Relaxed surfaces of Ca7C3N6F8 (C2/m)

Miller indices refer to the conventional cell with roughly a = 34.6 Å, b = 3.8 Å, c = 5.4 Å, beta = 98.5°. A slab's termination, or an adsorbate's site, needn't be the most stable one. Unless it was free, the lattice is the bulk crystal's, which may come from another functional.

A (100) slab (3 C, 7 Ca, 8 F and 6 N atoms), relaxed in r2SCAN with the first 9 atoms held:
24
Lattice="3.7273 0 0 0 5.504 0 0 0 29.4152" pbc="T T F"
F 0 5.199 13.102
F 0 2.442 13.226
Ca 1.864 3.752 13.344
Ca 0 1.039 15.08
F 1.864 2.397 15.204
F 1.864 5.138 15.165
F 0 2.42 17.061
F 0 5.183 17.1
Ca 1.864 3.778 17.184
N 0 3.178 7.703
Ca 1.864 1.667 7.977
C 0 4.372 7.953
N 0 0.078 8.226
N 1.864 1.731 10.392
C 1.864 2.934 10.644
Ca 0 0.195 10.763
N 1.864 4.123 10.932
Ca 0 1.038 18.993
F 1.864 2.431 19.078
F 1.864 5.137 19.088
Ca 1.864 3.799 21.099
N 0 2.273 21.442
N 0 5.327 21.444
C 0 1.048 21.533

A (100) slab (3 C, 7 Ca, 8 F and 6 N atoms), relaxed in r2SCAN with the first 10 atoms held:
24
Lattice="3.7273 0 0 0 5.504 0 0 0 29.3201" pbc="T T F"
N 0 3.36 13.007
C 0 4.558 13.277
Ca 1.864 1.824 13.426
N 0 0.24 13.586
F 1.864 1.301 15.75
F 1.864 4.048 15.874
Ca 0 5.358 15.992
Ca 1.864 2.645 17.728
F 0 1.24 17.813
F 0 4.003 17.852
N 0 0.749 7.514
C 0 1.946 7.749
Ca 1.864 4.761 7.823
N 0 3.157 8.014
N 1.864 4.775 10.237
Ca 0 3.174 10.525
C 1.864 0.446 10.596
N 1.864 1.621 10.947
F 1.864 1.276 19.717
F 1.864 4.013 19.733
Ca 0 5.392 19.861
Ca 1.864 2.639 21.521
F 0 1.32 21.712
F 0 3.955 21.722
